Relaxed structures from a DFT study of these cases:
- the reaction O-H* + Ru(tmm)(CO)3 → O-Ru(CO)3(tmm·H)* (Ru(tmm)(CO)3 = tricarbonyl(trimethylenemethane)ruthenium) at a full inhibitor layer of butanethiol (bound by BuSH + OH* → C4H9S* + H2O; 2.7 per nm²), less one molecule per cell, on amorphous TiO2 with 4.1 OH per nm²
- the reaction Ru(tmm)(CO)3 → Ru(tmm)(CO)2* + CO (Ru(tmm)(CO)3 = tricarbonyl(trimethylenemethane)ruthenium) at a full inhibitor layer of butanethiol (bound by BuSH + OH* → C4H9S* + H2O; 2.7 per nm²), less one molecule per cell, on amorphous TiO2 with 4.1 OH per nm²
- tricarbonyl(trimethylenemethane)ruthenium adsorbed on a full inhibitor layer of butanethiol (bound by BuSH + OH* → C4H9S* + H2O; 2.7 per nm²) on amorphous TiO2 with 4.1 OH per nm²
- the reaction [C4H9S]* + Ru(tmm)(CO)3 → [C4H9S]Ru(tmm)(CO)2* + CO (Ru(tmm)(CO)3 = tricarbonyl(trimethylenemethane)ruthenium) at a full inhibitor layer of butanethiol (bound by BuSH + OH* → C4H9S* + H2O; 2.7 per nm²), less one molecule per cell, on amorphous TiO2 with 4.1 OH per nm²
- the reaction O-H* + Ru(tmm)(CO)3 → O-Ru(CO)3(tmm·H)* (Ru(tmm)(CO)3 = tricarbonyl(trimethylenemethane)ruthenium) at a full inhibitor layer of butanethiol (bound by BuSH + OH* → C4H9S* + H2O; 2.7 per nm²) on amorphous TiO2 with 4.1 OH per nm²
- the reaction Ru(tmm)(CO)3 → Ru(tmm)(CO)2* + CO (Ru(tmm)(CO)3 = tricarbonyl(trimethylenemethane)ruthenium) at a full inhibitor layer of butanethiol (bound by BuSH + OH* → C4H9S* + H2O; 2.7 per nm²) on amorphous TiO2 with 4.1 OH per nm²
- the reaction [C4H9S]* + Ru(tmm)(CO)3 → [C4H9S]Ru(tmm)(CO)2* + CO (Ru(tmm)(CO)3 = tricarbonyl(trimethylenemethane)ruthenium) at a full inhibitor layer of butanethiol (bound by BuSH + OH* → C4H9S* + H2O; 2.7 per nm²) on amorphous TiO2 with 4.1 OH per nm²
- tricarbonyl(trimethylenemethane)ruthenium adsorbed on a full inhibitor layer of butanethiol (bound by BuSH + OH* → C4H9S* + H2O; 2.7 per nm²), less one molecule per cell, on amorphous TiO2 with 4.1 OH per nm²

They can include metastable forms and reference structures, such as a clean host or a free molecule. Learned potentials proposed many of the starting structures, and made any amorphous part.

A slab (C12H30O72S3Ti36), relaxed in r2SCAN+rVV10 with the first 47 atoms held:
153
Lattice="13 0 0 -6.5 11.2583 0 0 0 27.5" pbc="T T F"
O 7.145 3.862 6
O -3.152 5.491 6.403
O 4.19 3.112 6.476
O 3.922 0.177 6.751
Ti 8.773 4.061 6.781
O -2.293 8.465 6.923
O 9.6 2.466 7.042
Ti 5.65 3.967 7.069
Ti -2.344 6.75 7.476
Ti 3.905 1.723 7.724
O 5.365 5.664 7.66
Ti -2.189 10.043 7.885
O -0.652 6.258 7.987
Ti 9.406 1.253 8.396
O 8.118 4.448 8.43
O 4.618 8.38 8.356
O 4.009 11.092 8.418
O 5.609 2.754 8.466
O 7.615 0.843 8.588
O 2.293 1.978 8.579
O -0.467 9.516 8.633
O -3.709 9.711 8.83
Ti 5.281 6.845 9.042
O 4.681 0.531 9.054
O -3.212 6.684 9.059
O 7.301 7.459 9.077
O 1.489 4.777 9.332
O 6.505 10.214 9.357
Ti 4.756 9.804 9.48
Ti 6.247 1.338 9.596
Ti 8.244 5.801 9.605
Ti 0.101 5.889 9.558
Ti -5.105 9.102 9.731
O 9.809 2.031 9.945
O 3.756 6.204 9.909
Ti 1.299 1.832 10.098
Ti 0.307 9.35 10.187
O 2.165 9.78 10.227
O -0.526 1.768 10.281
O 6.402 5.481 10.282
O 0.693 7.411 10.531
Ti 2.87 4.807 10.566
O -1.097 5.112 10.661
O 4.293 3.589 10.766
O 5.373 8.192 10.752
O -0.17 11.157 10.923
O 1.778 0.325 10.963
O 6.785 2.579 11.077
Ti 10.99 1.418 11.195
O 8.91 5.043 11.156
O 1.804 3.087 11.332
O -1.361 8.97 11.32
O 4.381 10.725 11.253
O -4.421 8.727 11.43
Ti 5.801 4.265 11.452
Ti -2.442 4.932 11.837
Ti 2.675 10.129 11.941
O 1.96 5.519 12.103
O 8.78 0.701 12.196
O 10.694 3.039 12.167
O 4.675 5.623 12.337
Ti 1.535 7.311 12.288
Ti -2.87 8.561 12.303
Ti 5.091 7.536 12.386
O 3.142 8.161 12.351
O 0.948 9.342 12.44
O -2.424 6.761 12.511
Ti 2.182 0.098 12.727
Ti 7.449 1.834 12.677
Ti -0.74 10.397 12.661
O -2.701 10.549 12.742
O 6.81 6.973 13.003
O 11.938 1.174 13.067
Ti 1.898 3.418 13.207
O 6.274 3.921 13.336
O 6.222 0.765 13.446
O 2.27 1.666 13.549
O 5.532 9.017 13.469
O -5.534 10.363 13.659
O -2.125 4.756 13.776
Ti -1.44 2.974 13.89
O 0.558 6.918 13.877
O 0.292 3.62 13.956
H 0.281 5.992 13.977
Ti 7.337 8.334 14.033
Ti 5.524 10.849 13.984
O 8.33 2.639 14.11
O -3.738 8.186 14.051
O -1.057 9.297 14.131
O 3.611 10.542 14.129
O 3.231 4.092 14.248
Ti 4.753 5.04 14.171
Ti -2.864 6.434 14.407
O 4.314 6.798 14.561
H 7.076 0.332 14.965
Ti 7.464 4.226 15.037
O 8.611 5.591 14.989
O 10.696 2.437 15.357
Ti -0.268 8.254 15.353
O 7.872 0.33 15.526
O -1.572 6.869 15.512
O 1.476 8.874 15.48
O 5.926 4.967 15.62
H 4.571 2.286 15.655
O 6.767 7.98 15.698
Ti 2.783 10.071 15.697
Ti 8.983 1.892 15.792
H -4.678 10.468 15.82
H 2.136 1.747 15.907
S 12.705 0.32 16.086
Ti 5.024 7.504 16.113
H -2.503 11.215 16.179
H 0.117 4.817 16.322
O 4.072 8.983 16.441
O 8.069 3.219 16.515
C -5.098 11.114 16.591
C 4.664 1.932 16.686
C 2.267 1.097 16.775
H -3.052 8.651 16.811
O 9.737 0.379 16.904
C 3.747 0.737 16.908
H 5.706 1.659 16.866
H 1.837 6.681 16.854
H 10.684 0.402 17.136
H 0.21 3.285 17.185
H 2.456 4.351 17.237
H 4.422 2.769 17.346
C 0.296 4.367 17.303
H 8.4 6.893 17.538
S -0.764 9.085 17.455
H -5.19 10.525 17.505
H 1.932 1.666 17.647
C 1.657 4.782 17.849
C -2.511 8.619 17.76
H 3.941 0.301 17.891
C 1.802 6.298 17.884
H -2.145 6.508 17.852
H -0.51 4.701 17.962
S 4.607 6.217 17.972
H 0.91 6.74 18.346
C -2.679 7.266 18.43
H -2.92 9.411 18.393
C 8.848 6.876 18.538
H 9.164 4.735 18.567
C 3.009 6.827 18.644
H 3.023 7.917 18.648
H 1.791 4.379 18.86
H 8.307 7.629 19.124
H 7.602 5.23 19.21
C 8.658 5.5 19.16
H -2.219 7.291 19.424
H 2.986 6.483 19.681
H 9.067 5.465 20.173

A slab (C19H36O75RuS3Ti36), relaxed in r2SCAN+rVV10 with the first 47 atoms held:
170
Lattice="13 0 0 -6.5 11.2583 0 0 0 30" pbc="T T F"
O 7.145 3.862 6
O -3.152 5.491 6.403
O 4.19 3.112 6.476
O 3.922 0.177 6.751
Ti 8.773 4.061 6.781
O -2.293 8.465 6.923
O 9.6 2.466 7.042
Ti 5.65 3.967 7.07
Ti -2.344 6.75 7.475
Ti 3.905 1.723 7.724
O 5.365 5.664 7.66
Ti -2.189 10.043 7.885
O -0.652 6.258 7.987
Ti 9.406 1.253 8.396
O 8.118 4.448 8.43
O 4.618 8.38 8.356
O 4.009 11.092 8.418
O 5.609 2.754 8.466
O 7.615 0.843 8.588
O 2.293 1.978 8.579
O -0.467 9.516 8.633
O -3.709 9.711 8.83
Ti 5.281 6.845 9.042
O 4.681 0.531 9.054
O -3.212 6.684 9.059
O 7.301 7.459 9.077
O 1.489 4.777 9.332
O 6.505 10.214 9.357
Ti 4.756 9.804 9.48
Ti 6.247 1.338 9.596
Ti 8.244 5.801 9.605
Ti 0.101 5.889 9.558
Ti -5.105 9.102 9.731
O 9.809 2.031 9.945
O 3.756 6.204 9.909
Ti 1.299 1.832 10.098
Ti 0.307 9.35 10.187
O 2.165 9.78 10.227
O -0.526 1.768 10.281
O 6.402 5.481 10.282
O 0.693 7.411 10.531
Ti 2.87 4.807 10.566
O -1.097 5.112 10.661
O 4.293 3.589 10.766
O 5.373 8.192 10.752
O -0.17 11.157 10.923
O 1.778 0.325 10.963
O 6.782 2.581 11.085
Ti 10.992 1.423 11.198
O 8.918 5.052 11.159
O 1.797 3.09 11.331
O -1.358 8.966 11.325
O 4.381 10.732 11.251
O -4.429 8.717 11.428
Ti 5.797 4.271 11.459
Ti -2.437 4.94 11.844
Ti 2.681 10.122 11.941
O 1.952 5.517 12.105
O 8.781 0.693 12.204
O 10.689 3.046 12.176
O 4.662 5.609 12.337
Ti 1.53 7.31 12.286
O 3.137 8.154 12.346
Ti -2.878 8.558 12.296
Ti 5.096 7.525 12.383
O 0.945 9.338 12.433
O -2.413 6.763 12.522
Ti 2.199 0.111 12.726
Ti 7.451 1.828 12.677
Ti -0.737 10.395 12.662
O -2.696 10.536 12.744
O 6.817 6.958 12.977
O 11.96 1.188 13.059
Ti 1.903 3.433 13.207
O 6.22 0.767 13.444
O 6.272 3.936 13.355
O 5.564 9.032 13.405
O 2.307 1.685 13.537
O -5.51 10.377 13.657
O -2.094 4.771 13.79
Ti -1.435 2.978 13.89
O 0.52 6.897 13.864
O 0.306 3.609 13.989
H 0.244 5.97 13.959
O -3.732 8.184 14.043
Ti 7.333 8.325 14.009
Ti 5.55 10.846 13.954
O 8.318 2.631 14.121
O 3.64 10.528 14.113
Ti 4.76 5.057 14.184
O -1.026 9.335 14.167
O 3.224 4.122 14.251
Ti -2.86 6.447 14.421
O 4.385 6.839 14.515
H 7.101 0.298 14.94
Ti 7.47 4.226 15.048
O 8.629 5.582 14.993
O 10.688 2.412 15.338
Ti -0.234 8.238 15.329
O 1.532 8.852 15.365
O 7.891 0.298 15.512
H 4.55 2.242 15.582
O 5.947 4.998 15.643
O -1.602 6.925 15.56
O 6.738 7.935 15.64
Ti 2.82 10.043 15.672
H 2.125 1.659 15.842
Ti 8.982 1.873 15.795
H -4.706 10.338 15.845
H -2.539 11.134 15.924
S 12.691 0.218 16.089
H 1.45 5.065 16.211
Ti 5.022 7.415 16.169
O 4.081 8.907 16.428
O 8.076 3.211 16.523
C 4.691 1.79 16.568
C -5.103 11.034 16.582
C 3.764 0.594 16.73
C 2.292 1.001 16.696
H 5.738 1.494 16.667
H 0.003 2.99 16.734
O 9.749 0.355 16.888
H 0.204 6.065 16.949
H 10.691 0.384 17.138
C 1.124 5.507 17.16
H 2.141 7.43 17.152
H 4.486 2.565 17.313
H -1.214 4.06 17.423
S 3.837 5.747 17.453
H -2.736 8.278 17.474
S -0.452 9.072 17.484
H -5.187 10.5 17.526
H 2.035 1.573 17.593
H 3.988 0.065 17.661
C -0.306 3.493 17.651
C 2.172 6.477 17.675
C 0.793 4.407 18.16
C -1.974 8.402 18.244
H -1.335 6.359 18.253
O 7.713 8.352 18.337
H -0.566 2.718 18.376
H 1.7 3.829 18.374
C 6.758 7.713 18.441
H 5.933 3.903 18.681
H 2.032 6.674 18.739
H 9.289 6.344 18.912
H -2.325 9.168 18.941
O 7.373 1.096 19.016
C -1.704 7.095 18.972
H 7.503 4.777 19.053
H 0.491 4.873 19.106
Ru 5.327 6.671 19.074
C 6.435 4.701 19.215
C 6.41 0.661 19.408
C 4.259 8.175 19.508
H -2.256 4.472 19.739
C -2.938 6.528 19.664
H -0.903 7.25 19.705
O 3.622 9.084 19.801
H 3.891 4.403 20.054
H -3.347 7.28 20.348
C -2.633 5.241 20.419
C 5.88 5.188 20.433
C 4.457 5.19 20.536
H 7.545 6.535 20.814
H 9.477 4.839 20.909
C 6.479 6.391 20.938
H -1.874 5.406 21.187
H 4 5.657 21.4
H 6.032 6.872 21.8

A slab (C18H36O74RuS3Ti36), relaxed in r2SCAN+rVV10 with the first 47 atoms held:
168
Lattice="13 0 0 -6.5 11.2583 0 0 0 30" pbc="T T F"
O 7.145 3.862 6
O -3.152 5.491 6.403
O 4.19 3.112 6.476
O 3.922 0.177 6.751
Ti 8.773 4.061 6.781
O -2.293 8.465 6.923
O 9.6 2.466 7.042
Ti 5.65 3.967 7.07
Ti -2.344 6.75 7.475
Ti 3.905 1.723 7.724
O 5.365 5.664 7.66
Ti -2.189 10.043 7.885
O -0.652 6.258 7.987
Ti 9.406 1.253 8.396
O 8.118 4.448 8.43
O 4.618 8.38 8.356
O 4.009 11.092 8.418
O 5.609 2.754 8.466
O 7.615 0.843 8.588
O 2.293 1.978 8.579
O -0.467 9.516 8.633
O -3.709 9.711 8.83
Ti 5.281 6.845 9.042
O 4.681 0.531 9.054
O -3.212 6.684 9.059
O 7.301 7.459 9.077
O 1.489 4.777 9.332
O 6.505 10.214 9.357
Ti 4.756 9.804 9.48
Ti 6.247 1.338 9.596
Ti 8.244 5.801 9.605
Ti 0.101 5.889 9.558
Ti -5.105 9.102 9.731
O 9.809 2.031 9.945
O 3.756 6.204 9.909
Ti 1.299 1.832 10.098
Ti 0.307 9.35 10.187
O 2.165 9.78 10.227
O -0.526 1.768 10.281
O 6.402 5.481 10.282
O 0.693 7.411 10.531
Ti 2.87 4.807 10.566
O -1.097 5.112 10.661
O 4.293 3.589 10.766
O 5.373 8.192 10.752
O -0.17 11.157 10.923
O 1.778 0.325 10.963
O 6.782 2.58 11.085
Ti 10.992 1.422 11.197
O 8.916 5.052 11.159
O 1.799 3.087 11.335
O -1.358 8.967 11.325
O 4.382 10.731 11.253
O -4.425 8.715 11.425
Ti 5.797 4.271 11.46
Ti -2.438 4.939 11.843
Ti 2.68 10.121 11.94
O 1.953 5.518 12.104
O 8.781 0.692 12.203
O 10.69 3.046 12.174
O 4.661 5.608 12.339
Ti 1.529 7.309 12.287
O 3.136 8.154 12.346
Ti -2.878 8.558 12.297
Ti 5.094 7.523 12.383
O 0.945 9.338 12.434
O -2.413 6.764 12.52
Ti 2.195 0.108 12.725
Ti 7.451 1.827 12.676
Ti -0.738 10.395 12.662
O -2.697 10.538 12.743
O 6.815 6.955 12.98
O 11.96 1.189 13.057
Ti 1.904 3.424 13.211
O 6.22 0.767 13.445
O 6.273 3.936 13.356
O 5.555 9.023 13.415
O 2.292 1.675 13.551
O -5.518 10.367 13.641
O -2.096 4.771 13.788
Ti -1.432 2.978 13.888
O 0.525 6.897 13.869
Ti 5.547 10.844 13.947
O 0.306 3.613 13.99
H 0.251 5.97 13.966
O -3.736 8.182 14.043
Ti 7.328 8.319 14.016
O 8.323 2.633 14.116
O 3.638 10.531 14.116
Ti 4.759 5.056 14.187
O -1.034 9.33 14.162
O 3.23 4.109 14.251
Ti -2.861 6.446 14.418
O 4.379 6.835 14.52
H 7.098 0.301 14.95
Ti 7.47 4.226 15.045
O 8.627 5.582 14.991
O 10.695 2.416 15.339
Ti -0.239 8.239 15.329
O 1.524 8.862 15.369
O 7.893 0.304 15.514
O 5.948 4.994 15.644
O -1.603 6.92 15.555
O 6.734 7.928 15.649
Ti 2.818 10.047 15.675
Ti 8.987 1.876 15.788
H 4.62 2.32 15.823
H -4.673 10.392 15.771
H 2.154 1.695 15.895
H -2.5 11.196 15.964
S 12.703 0.214 16.076
H 1.435 5.001 16.211
Ti 5.015 7.414 16.175
O 4.075 8.907 16.433
O 8.079 3.209 16.521
C -5.084 11.037 16.547
C 2.294 1.008 16.732
C 3.764 0.599 16.807
C 4.699 1.798 16.782
H -0.003 2.939 16.793
O 9.752 0.361 16.891
H 5.737 1.493 16.93
H 0.183 6.01 16.924
H 10.694 0.389 17.138
C 1.109 5.467 17.149
H 2.116 7.392 17.065
S 3.821 5.736 17.441
H -2.766 8.266 17.443
H -1.219 4.017 17.467
S -0.48 9.062 17.484
H -5.156 10.45 17.46
H 2.004 1.545 17.64
H 4.443 2.521 17.561
C 2.15 6.463 17.628
H 3.939 0.005 17.708
C -0.306 3.461 17.701
C 0.791 4.394 18.181
H -1.399 6.329 18.206
C -2.009 8.38 18.22
H -0.557 2.702 18.446
H 1.702 3.827 18.405
O 7.637 8.412 18.391
C 6.699 7.745 18.473
H 5.976 3.905 18.633
H 2.003 6.705 18.682
H 9.229 6.361 18.9
C -1.747 7.064 18.935
H -2.367 9.135 18.924
H 7.52 4.819 19.017
H 0.49 4.883 19.115
Ru 5.296 6.652 19.081
C 6.456 4.707 19.18
C -2.981 6.516 19.641
C 4.207 8.127 19.557
H -2.354 4.442 19.679
H -0.935 7.202 19.658
O 3.568 9.024 19.882
H 3.922 4.328 20.015
H -3.36 7.269 20.341
C -2.694 5.212 20.374
C 5.891 5.157 20.408
C 4.468 5.12 20.514
H 7.518 6.542 20.812
H 9.419 4.83 20.883
C 6.458 6.366 20.935
H -1.912 5.349 21.125
H 4.001 5.554 21.388
H 6 6.818 21.806
